Relaxed point defects in ZnMgO2 (Pmc21)

Each is one defect in a periodic cell, named by the atoms that it adds and removes. Nearby atoms may have rearranged, and its site needn't be the most stable one. Unless it was free, the lattice is the bulk crystal's, which may come from another functional.

One Zn vacancy (Mg16O32Zn15, charge -1, atomic moments summing to 0.9 μB), loosely relaxed in r2SCAN+rVV10:
63
Lattice="-6.5156 5.6012 5.1367 -6.5156 5.6012 -5.1367 -6.5156 -5.6012 5.1367" pbc="T T T"
O -8.146 4.672 -3.164
Zn -6.516 3.742 -2.566
Mg -8.151 6.563 -2.62
O -11.224 0.818 -0.64
O -1.803 0.82 -0.638
O -8.126 0.934 -0.599
O -4.903 0.934 -0.599
O -9.758 3.748 -0.579
O -6.516 3.74 -0.58
O -11.385 6.517 -0.585
O -8.166 6.506 -0.629
Zn -9.785 1.869 0.001
Zn -6.515 1.866 0.016
Zn -3.244 1.868 0.001
Mg -11.4 4.629 0.014
Mg -8.138 4.659 -0.007
Zn -9.761 7.46 0.003
O -8.155 -0.912 1.947
O -4.877 -0.913 1.947
O -11.402 -0.929 1.972
O -9.743 1.869 1.988
O -6.516 1.852 2
O -3.288 1.869 1.988
O -14.679 4.707 1.983
O -11.385 4.707 1.982
O -8.134 4.693 1.956
O -13.031 7.46 1.987
O -9.762 7.468 1.984
O -13.032 1.889 2.207
Mg -11.396 0.962 2.516
Zn -13.031 3.752 2.539
Zn -9.764 -1.859 2.573
Zn -6.516 -1.897 2.586
Zn -3.269 -1.86 2.573
Mg -8.139 0.937 2.588
Mg -4.892 0.937 2.588
Zn -9.761 3.747 2.575
Zn -6.516 3.741 2.57
Mg -14.671 6.57 2.57
Mg -11.391 6.57 2.569
Mg -8.118 6.571 2.586
O -6.517 -1.659 4.473
O -11.381 0.905 4.506
O -9.789 -1.854 4.558
O -8.162 0.917 4.552
O -16.285 3.726 4.554
O -9.776 3.727 4.554
O -6.516 3.713 4.554
O -13.031 3.784 4.551
Zn -13.031 1.868 5.023
Mg -11.408 -0.942 5.13
Zn -6.515 1.827 5.134
Zn -9.786 1.86 5.139
Mg -17.923 4.628 5.143
Mg -8.138 4.628 5.144
Mg -14.668 4.657 5.126
Mg -11.394 4.657 5.126
Mg -8.148 -0.97 5.151
O -13.031 1.863 7.041
O -11.414 -0.909 7.092
O -9.785 1.866 7.12
Zn -9.786 -1.854 7.711
Mg -11.428 0.97 7.723

One interstitial Mg atom (Mg17O32Zn16, charge +2), loosely relaxed in r2SCAN+rVV10:
65
Lattice="-6.5156 5.6012 5.1367 -6.5156 5.6012 -5.1367 -6.5156 -5.6012 5.1367" pbc="T T T"
O -8.145 4.726 -3.02
Mg -8.143 6.673 -2.642
Zn -9.782 3.738 -2.511
Zn -6.506 3.74 -2.515
O -11.565 0.805 -0.662
O -4.726 0.805 -0.661
O -8.143 6.76 -0.695
O -1.629 0.837 -0.603
O -11.394 6.519 -0.579
O -8.147 1.06 -0.48
O -9.651 3.667 -0.456
O -6.633 3.673 -0.461
Mg -8.144 4.95 -0.252
Zn -10.038 1.717 -0.157
Zn -6.26 1.722 -0.183
Zn -3.192 1.872 -0.011
Mg -11.372 4.623 -0.015
Zn -9.799 7.559 -0.004
Zn -13.028 7.408 0.086
Mg -8.14 2.787 0.891
O -8.143 4.57 1.836
O -9.657 1.896 1.923
O -6.626 1.895 1.92
O -11.387 4.66 1.942
O -8.143 -0.952 1.981
O -12.974 1.889 1.961
O -3.312 1.888 1.96
O -9.739 7.431 1.965
O -11.4 -0.908 2.054
O -4.888 -0.909 2.057
O -14.66 4.699 2.051
O -13.012 7.458 2.086
Mg -11.351 6.516 2.508
Zn -9.753 -1.909 2.586
Zn -6.535 -1.91 2.589
Mg -11.356 0.989 2.587
Mg -4.931 0.99 2.586
Zn -16.302 3.753 2.595
Zn -13.017 3.755 2.596
Mg -8.143 6.475 2.554
Mg -14.662 6.566 2.631
Mg -8.139 0.822 2.713
Zn -9.854 3.79 2.709
Zn -6.43 3.787 2.707
O -9.781 -1.863 4.566
O -6.508 -1.863 4.569
O -11.408 0.919 4.557
O -8.143 0.874 4.641
O -9.744 3.689 4.636
O -6.544 3.688 4.636
O -16.313 3.833 4.573
O -13.006 3.835 4.573
Zn -6.583 -3.73 5.127
Mg -11.429 -0.975 5.124
Zn -13.004 1.959 5.133
Mg -8.145 -0.998 5.223
Zn -9.773 1.809 5.221
Mg -17.961 4.605 5.225
Mg -11.358 4.606 5.228
Mg -14.66 4.695 5.157
Mg -8.144 4.618 5.256
O -11.415 -0.94 7.081
O -13.064 1.831 7.102
O -9.792 1.859 7.219
Mg -11.451 0.917 7.645

O in place of one Mg atom (Mg15O33Zn16, charge +2), loosely relaxed in r2SCAN+rVV10:
64
Lattice="-6.5156 5.6012 5.1367 -6.5156 5.6012 -5.1367 -6.5156 -5.6012 5.1367" pbc="T T T"
O -8.163 4.668 -3.193
Zn -9.785 3.737 -2.554
Mg -8.141 6.535 -2.604
Zn -6.537 3.771 -2.54
O -11.405 0.878 -0.607
O -8.146 0.913 -0.566
O -4.891 0.894 -0.635
O -1.633 0.912 -0.564
O -9.603 3.651 -0.648
O -6.502 3.712 -0.569
O -8.109 6.513 -0.633
O -11.406 6.329 -0.314
Zn -6.505 1.847 0.028
Zn -3.276 1.845 0.029
Zn -9.802 1.851 -0.029
Mg -8.097 4.67 0.014
Zn -9.592 7.504 0.076
O -11.405 4.943 0.182
O -11.402 4.89 1.615
O -4.89 -0.962 1.95
O -8.132 -0.931 1.943
O -11.405 -0.934 1.978
O -6.483 1.816 2.033
O -3.296 1.814 2.033
O -13.024 1.86 1.956
O -9.786 1.862 1.956
O -14.691 4.711 1.973
O -8.118 4.711 1.976
O -13.075 7.484 2.004
O -9.735 7.482 2.003
Mg -8.154 0.936 2.533
Zn -13.169 3.681 2.525
Zn -9.644 3.683 2.526
Zn -6.509 -1.864 2.582
Zn -9.756 -1.832 2.594
Mg -11.405 0.946 2.554
Mg -4.89 0.866 2.61
Zn -6.484 3.714 2.556
Mg -14.695 6.575 2.606
Mg -8.116 6.575 2.608
Mg -11.406 6.719 2.569
O -6.691 -1.952 4.489
O -11.406 0.913 4.518
O -8.187 0.912 4.505
O -16.297 3.697 4.544
O -6.513 3.697 4.548
O -13.012 3.76 4.463
O -9.8 3.76 4.465
O -9.793 -1.892 4.565
Zn -6.493 -3.751 5.108
Mg -11.405 -0.951 5.136
Mg -8.199 -0.933 5.148
Zn -12.999 1.883 5.121
Zn -9.813 1.883 5.119
Mg -17.92 4.616 5.146
Mg -14.658 4.634 5.114
Mg -11.406 4.643 5.125
Mg -8.153 4.632 5.115
Zn -6.702 1.9 5.213
O -11.405 -0.918 7.1
O -13.023 1.87 7.094
O -9.788 1.871 7.093
Zn -9.809 -1.887 7.689
Mg -11.405 0.948 7.691

O in place of one Mg atom (Mg15O33Zn16, charge -4), loosely relaxed in r2SCAN+rVV10:
64
Lattice="-6.5156 5.6012 5.1367 -6.5156 5.6012 -5.1367 -6.5156 -5.6012 5.1367" pbc="T T T"
O -8.18 4.666 -3.124
Zn -6.538 3.772 -2.553
Mg -8.156 6.53 -2.6
O -11.408 0.814 -0.566
O -8.304 0.758 -0.581
O -1.484 0.762 -0.594
O -9.638 3.583 -0.639
O -6.513 3.91 -0.565
O -8.24 6.499 -0.618
Zn -6.66 1.904 -0.377
Zn -3.114 1.905 -0.377
O -4.882 0.944 -0.346
Zn -10.045 7.289 -0.259
Zn -12.992 1.827 0.046
Zn -9.824 1.832 0.041
Mg -8.213 4.632 0.033
O -11.427 6.344 0.607
O -6.76 1.865 1.613
O -3.009 1.867 1.611
Mg -4.883 1.056 1.744
O -4.889 -0.956 1.782
O -11.407 -0.927 1.961
O -8.112 -0.941 2.012
O -13.004 1.802 2.043
O -9.809 1.805 2.038
O -14.707 4.623 1.995
O -8.104 4.62 1.995
Mg -8.142 0.925 2.52
Mg -11.409 6.498 2.501
O -9.691 7.46 2.538
Zn -6.418 -1.852 2.618
Zn -3.357 -1.853 2.613
Zn -9.757 -1.834 2.573
Mg -11.405 0.909 2.626
Zn -6.417 3.505 2.64
Zn -13.087 3.702 2.585
Zn -9.722 3.701 2.591
Mg -14.747 6.465 2.625
Mg -8.064 6.467 2.613
O -13.121 7.464 2.586
O -11.404 4.574 2.786
O -4.882 2.033 3.399
O -6.659 -2.021 4.502
O -8.059 0.893 4.502
O -9.779 -1.701 4.56
O -11.403 0.911 4.579
O -13.129 3.622 4.624
O -9.678 3.622 4.627
O -16.249 3.678 4.677
O -6.565 3.683 4.666
Zn -6.258 1.688 4.832
Mg -11.403 4.553 4.846
Mg -17.923 4.538 5.133
Mg -8.082 -0.968 5.169
Mg -11.4 -0.939 5.227
Zn -13.099 1.782 5.162
Zn -9.705 1.781 5.161
Mg -14.667 4.572 5.215
Mg -8.144 4.579 5.215
O -13.002 1.809 7.126
O -9.804 1.806 7.126
O -11.403 -0.933 7.172
Zn -9.881 -2.105 7.786
Mg -11.404 0.912 7.759

O in place of one Mg atom (Mg15O33Zn16, charge -1, atomic moments summing to 0.9 μB), loosely relaxed in r2SCAN+rVV10:
64
Lattice="-6.5156 5.6012 5.1367 -6.5156 5.6012 -5.1367 -6.5156 -5.6012 5.1367" pbc="T T T"
O -8.112 4.716 -3.183
Zn -6.528 3.743 -2.552
Mg -8.135 6.556 -2.545
O -9.627 3.646 -0.701
O -11.423 6.647 -0.677
O -11.377 0.847 -0.599
O -8.131 0.883 -0.579
O -1.627 0.909 -0.617
O -4.869 1.056 -0.575
O -6.49 3.769 -0.578
O -8.13 6.504 -0.588
Zn -12.994 1.701 0.017
Zn -9.786 1.902 -0.02
Zn -6.539 1.888 0.004
Zn -3.225 1.9 0.022
Mg -8.168 4.629 -0.018
Zn -9.791 7.396 -0.009
O -12.487 4.481 0.148
O -4.849 -0.907 1.761
O -11.385 -0.921 1.991
O -8.119 -0.925 1.967
O -9.771 1.833 1.969
O -13.025 1.862 1.966
O -6.513 1.854 1.984
O -3.235 1.855 1.995
O -14.689 4.687 2.005
O -8.121 4.675 1.952
O -13.048 7.471 1.978
O -9.755 7.476 1.982
Zn -6.423 -1.846 2.315
Zn -3.284 -1.839 2.544
Mg -4.876 0.902 2.52
Mg -8.137 0.95 2.548
Zn -9.739 3.711 2.534
Zn -13.021 3.76 2.522
Zn -9.744 -1.859 2.592
Mg -11.393 0.955 2.575
Zn -16.302 3.721 2.595
Zn -6.503 3.725 2.574
O -11.372 4.705 2.617
Mg -8.149 6.536 2.552
Mg -14.664 6.569 2.603
Mg -11.4 6.61 2.572
O -6.646 -2.038 4.388
O -11.397 0.901 4.533
O -8.15 0.928 4.505
O -9.714 -1.817 4.572
O -16.284 3.707 4.572
O -13.081 3.688 4.586
O -9.687 3.694 4.564
O -6.507 3.763 4.554
Mg -11.376 4.675 4.814
Mg -11.375 -0.961 5.137
Zn -13.02 1.836 5.137
Zn -9.77 1.86 5.143
Zn -6.517 1.851 5.12
Mg -14.671 4.627 5.129
Mg -8.133 4.64 5.145
Mg -8.101 -0.884 5.181
Mg -17.897 4.593 5.165
O -11.395 -0.929 7.1
O -13.017 1.832 7.142
O -9.775 1.832 7.11
Mg -11.381 0.929 7.711

O in place of one Mg atom (Mg15O33Zn16, charge -3, atomic moments summing to 0.9 μB), loosely relaxed in r2SCAN+rVV10:
64
Lattice="-6.5156 5.6012 5.1367 -6.5156 5.6012 -5.1367 -6.5156 -5.6012 5.1367" pbc="T T T"
O -8.197 4.698 -3.139
Zn -6.563 3.769 -2.576
Mg -8.174 6.543 -2.549
O -9.608 3.554 -0.674
O -11.405 0.807 -0.568
O -8.163 0.83 -0.627
O -1.618 0.83 -0.627
O -6.514 3.824 -0.596
O -8.196 6.49 -0.584
O -4.891 1.007 -0.54
Zn -6.603 1.917 -0.168
Zn -3.179 1.915 -0.171
Zn -13.011 1.811 0.005
Zn -9.8 1.812 0.006
Mg -8.208 4.619 0.009
Zn -12.876 7.306 0.013
Zn -9.932 7.308 0.009
O -11.4 5.985 0.488
O -4.888 -0.94 1.757
O -6.635 1.869 1.795
O -3.146 1.87 1.794
O -11.405 -0.94 1.974
O -8.099 -0.903 1.997
O -13.033 1.793 2.006
O -9.778 1.794 2.007
O -14.699 4.638 1.977
O -8.111 4.638 1.976
Mg -4.89 0.99 2.119
O -13.102 7.495 2.082
O -9.707 7.496 2.085
Mg -11.405 6.517 2.446
Zn -13.076 3.691 2.547
Zn -9.733 3.692 2.548
Zn -6.421 -1.865 2.587
Zn -3.357 -1.868 2.587
Zn -9.732 -1.832 2.562
Mg -11.406 0.913 2.589
Mg -8.122 0.942 2.59
Mg -14.696 6.512 2.566
Mg -8.113 6.512 2.566
Zn -16.324 3.61 2.684
Zn -6.486 3.607 2.687
O -11.405 4.597 2.7
O -4.893 1.833 3.84
O -6.687 -2.045 4.463
O -9.78 -1.777 4.542
O -11.406 0.88 4.552
O -8.097 0.888 4.553
O -13.106 3.639 4.587
O -9.703 3.637 4.588
O -16.226 3.741 4.646
O -6.584 3.743 4.647
Mg -11.404 4.607 4.815
Mg -8.087 -0.982 5.147
Mg -17.921 4.532 5.146
Mg -11.405 -0.97 5.195
Zn -13.063 1.803 5.16
Zn -9.747 1.8 5.16
Mg -14.63 4.618 5.193
Mg -8.18 4.618 5.194
O -12.997 1.796 7.126
O -9.814 1.793 7.125
O -11.406 -0.983 7.158
Mg -11.406 0.884 7.75

O in place of one Zn atom (Mg16O33Zn15, charge +2), loosely relaxed in r2SCAN+rVV10:
64
Lattice="-6.5156 5.6012 5.1367 -6.5156 5.6012 -5.1367 -6.5156 -5.6012 5.1367" pbc="T T T"
O -8.127 4.696 -3.19
Mg -8.196 6.574 -2.69
Zn -9.747 3.729 -2.583
Zn -6.516 3.73 -2.574
O -8.109 6.546 -0.719
O -11.175 0.834 -0.613
O -1.86 0.831 -0.61
O -8.105 0.902 -0.601
O -4.929 0.902 -0.601
O -9.734 3.735 -0.603
O -6.516 3.729 -0.601
O -11.415 6.453 -0.574
Zn -9.698 1.872 -0.004
Zn -6.517 1.875 0.007
Zn -3.336 1.872 -0.006
Mg -8.118 4.678 -0.047
Zn -9.753 7.431 -0.035
Zn -13.031 7.451 0.006
Mg -11.301 4.621 0.071
O -13.032 2.157 0.252
O -13.031 2.074 1.725
O -11.42 -0.904 1.947
O -8.132 4.709 1.927
O -9.755 7.469 1.943
O -8.129 -0.937 2.015
O -4.903 -0.936 2.016
O -9.72 1.882 1.972
O -6.516 1.855 1.981
O -3.311 1.882 1.969
O -14.703 4.697 2.014
O -11.361 4.697 2.013
O -13.031 7.455 1.983
Zn -6.516 -1.917 2.407
Mg -11.35 0.973 2.448
Zn -6.516 3.743 2.526
Zn -9.801 -1.873 2.553
Mg -8.124 0.949 2.596
Mg -4.906 0.948 2.596
Zn -9.712 3.747 2.59
Mg -14.682 6.589 2.557
Mg -11.38 6.587 2.557
Mg -8.152 6.556 2.589
Zn -13.034 3.969 2.652
O -11.438 0.944 4.417
O -9.815 -1.866 4.532
O -6.516 3.707 4.512
O -8.132 0.85 4.563
O -16.286 3.703 4.556
O -13.031 3.746 4.581
O -9.778 3.701 4.558
O -6.516 -2.092 4.916
Mg -11.43 -0.923 5.089
Zn -9.793 1.827 5.102
Zn -13.031 1.854 5.126
Mg -17.926 4.594 5.122
Mg -8.138 4.595 5.122
Mg -8.248 -0.983 5.207
Mg -14.688 4.637 5.157
Mg -11.375 4.638 5.158
O -11.417 -0.891 7.063
O -13.031 1.832 7.12
O -9.791 1.868 7.08
Zn -9.838 -1.855 7.726
Mg -11.396 0.957 7.726

O in place of one Zn atom (Mg16O33Zn15, charge -4), loosely relaxed in r2SCAN+rVV10:
64
Lattice="-6.5156 5.6012 5.1367 -6.5156 5.6012 -5.1367 -6.5156 -5.6012 5.1367" pbc="T T T"
O -8.148 4.605 -3.135
Mg -8.215 6.484 -2.555
Zn -6.516 3.721 -2.513
O -8.125 1.005 -0.663
O -4.906 1.005 -0.664
O -11.217 0.736 -0.631
O -1.814 0.736 -0.629
O -9.849 3.73 -0.558
O -8.231 6.403 -0.558
O -6.516 3.743 -0.539
O -11.312 6.547 -0.398
Zn -9.823 1.818 0.042
Zn -6.516 1.835 0.044
Zn -3.208 1.818 0.041
Mg -11.613 4.554 -0.02
Mg -8.193 4.587 0.031
Zn -13.032 7.378 0.004
Zn -9.7 7.469 0.074
O -13.031 3.352 0.394
O -8.31 -0.942 1.685
O -4.724 -0.94 1.686
O -11.4 -0.995 2.001
O -9.651 1.749 2.044
O -6.517 1.84 2.008
O -3.381 1.75 2.043
O -8.102 4.654 1.973
O -13.032 7.46 2.002
O -9.71 7.463 2.043
O -14.783 4.708 2.09
O -11.28 4.708 2.093
Zn -6.516 -1.846 2.194
Zn -13.032 3.591 2.301
Zn -9.717 3.65 2.539
Mg -14.698 6.577 2.516
Mg -11.366 6.578 2.515
Zn -9.718 -1.878 2.595
Zn -3.315 -1.878 2.596
Mg -11.333 0.883 2.582
Zn -6.516 3.685 2.604
Mg -8.089 6.539 2.628
Mg -7.985 0.709 2.735
Mg -5.047 0.712 2.735
O -13.031 1.686 2.685
O -6.514 -0.536 3.588
O -16.328 3.667 4.51
O -9.736 3.666 4.51
O -13.032 3.8 4.536
O -9.698 -1.871 4.578
O -11.317 0.803 4.58
O -6.517 3.68 4.588
O -8.236 0.946 4.738
Zn -13.032 1.833 4.816
Mg -14.711 4.687 4.887
Mg -11.352 4.687 4.888
Mg -7.933 -1.047 5.114
Mg -11.355 -1.014 5.167
Zn -9.847 1.867 5.211
Mg -17.912 4.587 5.166
Mg -8.152 4.586 5.167
O -13.032 1.845 7
O -11.446 -0.947 7.109
O -9.837 1.862 7.18
Zn -9.83 -1.95 7.676
Mg -11.458 0.937 7.763

O in place of one Zn atom (Mg16O33Zn15, charge +1, atomic moments summing to 0.9 μB), loosely relaxed in r2SCAN+rVV10:
64
Lattice="-6.5156 5.6012 5.1367 -6.5156 5.6012 -5.1367 -6.5156 -5.6012 5.1367" pbc="T T T"
O -8.131 4.695 -3.185
Mg -8.185 6.576 -2.692
Zn -9.751 3.727 -2.584
Zn -6.516 3.732 -2.572
O -8.108 6.535 -0.723
O -11.178 0.81 -0.62
O -1.857 0.808 -0.62
O -8.11 0.9 -0.604
O -4.923 0.901 -0.604
O -9.739 3.741 -0.604
O -6.516 3.731 -0.601
O -11.411 6.452 -0.584
Zn -9.709 1.875 -0.005
Zn -6.516 1.867 0.011
Zn -3.324 1.875 -0.005
Mg -8.119 4.675 -0.049
Zn -9.748 7.424 -0.033
Mg -11.305 4.624 0.074
O -13.032 2.191 0.257
O -13.031 2.079 1.778
O -8.132 4.709 1.92
O -9.757 7.463 1.947
O -11.416 -0.906 1.951
O -8.129 -0.936 2.004
O -4.904 -0.936 2.004
O -6.516 1.849 1.991
O -9.729 1.883 1.977
O -3.303 1.882 1.977
O -14.702 4.705 2.015
O -11.362 4.705 2.016
O -13.032 7.458 1.976
Zn -6.516 -1.911 2.402
Mg -11.361 0.974 2.444
Zn -6.516 3.743 2.525
Zn -9.797 -1.875 2.552
Mg -8.131 0.947 2.589
Mg -4.902 0.947 2.588
Zn -9.713 3.752 2.592
Zn -13.032 3.957 2.65
Mg -14.678 6.589 2.569
Mg -11.386 6.59 2.569
Mg -8.149 6.551 2.591
O -11.439 0.934 4.414
O -9.809 -1.861 4.532
O -6.516 3.705 4.515
O -8.137 0.851 4.553
O -16.288 3.701 4.562
O -13.031 3.743 4.587
O -9.775 3.701 4.563
O -6.516 -2.032 4.896
Mg -11.428 -0.926 5.088
Zn -13.031 1.843 5.122
Zn -9.799 1.823 5.104
Zn -6.516 1.842 5.135
Mg -17.929 4.589 5.131
Mg -14.69 4.645 5.145
Mg -11.373 4.645 5.145
Mg -8.134 4.589 5.131
Mg -8.242 -0.977 5.21
O -11.416 -0.892 7.056
O -13.032 1.833 7.118
O -9.791 1.863 7.084
Zn -9.835 -1.85 7.728
Mg -11.398 0.95 7.728

O in place of one Zn atom (Mg16O33Zn15, charge -1, atomic moments summing to 0.9 μB), loosely relaxed in r2SCAN+rVV10:
64
Lattice="-6.5156 5.6012 5.1367 -6.5156 5.6012 -5.1367 -6.5156 -5.6012 5.1367" pbc="T T T"
O -8.14 4.686 -3.15
Zn -9.785 3.747 -2.542
Zn -6.505 3.754 -2.541
Mg -8.157 6.561 -2.545
O -11.225 0.819 -0.67
O -1.973 0.761 -0.651
O -8.131 0.94 -0.596
O -4.909 0.929 -0.605
O -6.51 3.749 -0.557
O -9.754 3.752 -0.565
O -8.189 6.479 -0.571
O -11.389 6.51 -0.55
Zn -9.796 1.867 -0.001
Zn -6.534 1.865 0.019
Mg -11.415 4.603 0.006
Mg -8.141 4.646 0.039
Zn -13.021 7.439 0.021
Zn -9.759 7.457 0.032
Zn -3.42 1.955 0.088
O -11.4 -0.924 1.972
O -8.159 -0.896 1.962
O -4.859 -0.888 1.963
O -9.739 1.883 1.988
O -6.503 1.86 2.006
O -3.286 1.871 2.023
O -14.687 4.718 1.963
O -11.389 4.707 1.97
O -8.123 4.712 2.007
O -13.027 7.474 2.005
O -9.746 7.473 2.018
O -13.042 1.883 2.409
Zn -6.506 -1.903 2.54
Mg -11.393 0.972 2.516
Zn -13.044 3.763 2.539
Mg -8.049 6.622 2.513
Zn -9.763 -1.847 2.57
Mg -4.898 0.941 2.631
Mg -8.137 0.953 2.591
Zn -6.503 3.743 2.579
Zn -16.294 3.771 2.602
Zn -9.771 3.755 2.575
Mg -14.671 6.574 2.581
Mg -11.385 6.566 2.565
O -6.528 -1.705 4.447
O -7.161 -4.2 4.507
O -11.33 0.887 4.501
O -9.785 -1.846 4.562
O -8.143 0.933 4.555
O -16.286 3.718 4.574
O -9.79 3.741 4.558
O -6.511 3.724 4.565
O -13.042 3.845 4.558
Zn -13.006 1.895 4.884
Mg -8.136 -0.961 5.134
Mg -11.405 -0.923 5.144
Zn -9.782 1.858 5.143
Mg -17.917 4.652 5.141
Mg -14.679 4.675 5.142
Mg -11.408 4.664 5.146
Mg -8.147 4.533 5.191
O -12.985 1.892 6.915
O -11.409 -0.908 7.101
O -9.766 1.887 7.116
Mg -11.428 0.995 7.703

O in place of one Zn atom (Mg16O33Zn15, charge -3, atomic moments summing to 0.9 μB), loosely relaxed in r2SCAN+rVV10:
64
Lattice="-6.5156 5.6012 5.1367 -6.5156 5.6012 -5.1367 -6.5156 -5.6012 5.1367" pbc="T T T"
O -8.148 4.604 -3.142
Mg -8.194 6.497 -2.603
Zn -6.516 3.704 -2.525
O -11.23 0.757 -0.622
O -1.801 0.757 -0.621
O -8.12 0.989 -0.648
O -4.912 0.989 -0.648
O -9.83 3.732 -0.562
O -8.192 6.428 -0.606
O -6.516 3.723 -0.546
O -11.312 6.547 -0.43
Zn -9.812 1.821 0.031
Zn -3.22 1.821 0.032
Mg -11.536 4.576 0.025
Mg -8.174 4.603 0.009
Zn -6.516 1.831 0.066
Zn -9.69 7.464 0.057
O -13.032 3.336 0.373
O -8.259 -0.947 1.74
O -4.774 -0.947 1.74
O -11.401 -0.996 1.994
O -9.668 1.766 2.033
O -6.516 1.786 2.048
O -3.365 1.766 2.034
O -8.103 4.65 1.959
O -13.032 7.441 1.992
O -9.71 7.452 2.026
O -14.761 4.704 2.062
O -11.302 4.705 2.062
Zn -6.516 -1.883 2.251
Zn -13.031 3.675 2.391
Mg -11.355 0.896 2.534
O -13.032 1.769 2.504
Zn -9.712 3.662 2.55
Mg -14.698 6.578 2.534
Mg -11.365 6.579 2.534
Zn -9.724 -1.887 2.588
Zn -3.309 -1.887 2.588
Zn -6.516 3.671 2.586
Mg -8.092 6.529 2.629
Mg -8.046 0.74 2.728
Mg -4.986 0.74 2.729
O -6.516 -0.749 3.783
O -11.355 0.826 4.531
O -16.312 3.679 4.52
O -9.751 3.679 4.519
O -13.032 3.797 4.5
O -9.717 -1.869 4.575
O -6.516 3.68 4.569
O -8.235 0.945 4.706
Zn -13.031 1.846 4.856
Mg -14.703 4.686 4.94
Mg -11.36 4.686 4.94
Mg -11.373 -0.998 5.146
Zn -6.516 1.787 5.137
Mg -8.012 -1.025 5.162
Zn -9.857 1.863 5.193
Mg -17.917 4.593 5.156
Mg -8.146 4.593 5.156
O -13.032 1.829 6.991
O -11.445 -0.951 7.096
O -9.838 1.851 7.162
Zn -9.836 -1.939 7.687
Mg -11.456 0.927 7.765

Mg in place of one O atom (Mg17O31Zn16, charge +2), relaxed in r2SCAN+rVV10:
64
Lattice="-6.5156 5.6012 5.1367 -6.5156 5.6012 -5.1367 -6.5156 -5.6012 5.1367" pbc="T T T"
O -8.226 4.741 -3.285
Zn -6.681 3.822 -2.755
Mg -8.115 6.556 -2.523
Mg -4.891 2.419 -1.695
O -9.675 3.624 -0.69
O -6.408 3.584 -0.708
Mg -11.403 4.436 -0.71
O -11.405 0.866 -0.604
O -8.144 0.887 -0.642
O -1.632 0.889 -0.642
O -8.124 6.415 -0.564
O -4.888 0.967 -0.387
O -11.404 6.394 -0.41
Zn -9.681 7.452 -0.051
Zn -13.031 1.79 0.013
Zn -9.778 1.788 0.013
Mg -8.099 4.525 -0.001
Zn -6.642 1.753 0.185
Zn -3.135 1.755 0.184
Mg -11.405 6.094 1.648
O -8.068 -0.861 1.856
O -11.403 -1.041 1.992
O -13.016 1.825 1.99
O -9.79 1.821 1.99
O -14.557 4.6 1.973
O -8.245 4.603 1.973
O -12.868 7.426 2.037
O -9.941 7.424 2.034
O -6.535 1.865 2.119
O -3.241 1.864 2.119
O -4.888 -0.955 2.19
Zn -9.613 -1.783 2.383
Zn -6.601 -1.995 2.457
Zn -3.175 -1.996 2.456
Zn -12.752 3.745 2.495
Zn -10.053 3.741 2.497
Mg -14.581 6.493 2.537
Mg -8.227 6.495 2.537
Mg -11.404 0.885 2.554
Mg -8.175 0.956 2.616
Mg -4.889 0.99 2.626
Zn -16.239 3.772 2.6
Zn -6.565 3.773 2.599
O -9.885 -2.016 4.43
O -6.616 -1.975 4.449
O -11.402 0.842 4.514
O -12.973 3.706 4.533
O -9.835 3.704 4.534
O -8.165 0.815 4.575
O -16.274 3.707 4.594
O -6.531 3.708 4.593
Mg -14.605 4.624 5.019
Mg -8.202 4.623 5.013
Mg -8.193 -1.076 5.134
Zn -12.999 1.83 5.089
Zn -9.805 1.83 5.09
Zn -6.608 1.852 5.09
Mg -17.918 4.609 5.129
Mg -11.405 -0.963 5.182
Mg -11.403 4.654 5.21
O -11.402 -0.968 7.132
O -13.075 1.753 7.074
O -9.733 1.751 7.074
Mg -11.404 0.918 7.703

Mg in place of one O atom (Mg17O31Zn16, charge +4), relaxed in r2SCAN+rVV10:
64
Lattice="-6.5156 5.6012 5.1367 -6.5156 5.6012 -5.1367 -6.5156 -5.6012 5.1367" pbc="T T T"
O -8.227 4.692 -3.256
Zn -6.662 3.81 -2.741
Mg -8.146 6.483 -2.537
Mg -4.886 2.42 -1.669
Mg -11.402 4.491 -0.86
O -6.399 3.579 -0.718
O -11.404 0.862 -0.594
O -8.148 0.902 -0.631
O -1.63 0.901 -0.634
O -9.708 3.666 -0.627
O -8.1 6.43 -0.583
O -4.889 0.945 -0.404
O -11.403 6.415 -0.438
Zn -9.624 7.489 -0.094
Zn -9.791 1.802 -0.026
Mg -8.073 4.536 -0.041
Zn -6.64 1.762 0.181
Zn -3.136 1.762 0.181
Mg -11.406 6.305 1.51
O -8.063 -0.911 1.88
O -14.63 4.65 1.938
O -8.176 4.648 1.934
O -11.403 -1.056 1.993
O -13.034 1.77 1.965
O -9.775 1.77 1.964
O -12.888 7.414 2.017
O -9.921 7.413 2.018
O -6.556 1.88 2.118
O -3.222 1.88 2.116
O -4.887 -0.945 2.194
Zn -9.629 -1.791 2.394
Zn -6.605 -2.01 2.495
Zn -3.168 -2.011 2.492
Mg -11.404 0.868 2.542
Mg -8.147 0.881 2.597
Mg -4.889 1.028 2.588
Zn -6.486 3.784 2.59
Mg -14.598 6.524 2.555
Mg -8.208 6.521 2.553
Zn -13.35 3.473 2.689
Zn -9.461 3.475 2.684
O -9.891 -2.022 4.419
O -6.581 -1.935 4.514
O -11.404 0.873 4.492
O -12.985 3.722 4.545
O -9.819 3.722 4.543
O -8.191 0.828 4.551
O -16.267 3.732 4.572
O -6.538 3.732 4.571
Zn -6.668 1.887 5.039
Zn -6.503 -3.802 5.11
Mg -8.217 -1.065 5.098
Mg -11.404 -0.941 5.146
Zn -12.986 1.807 5.132
Zn -9.821 1.806 5.131
Mg -17.918 4.609 5.138
Mg -14.629 4.66 5.071
Mg -8.176 4.661 5.071
Mg -11.402 4.656 5.244
O -11.402 -0.932 7.087
O -13.063 1.764 7.093
O -9.745 1.763 7.092
Zn -9.805 -1.818 7.728
Mg -11.404 0.921 7.718
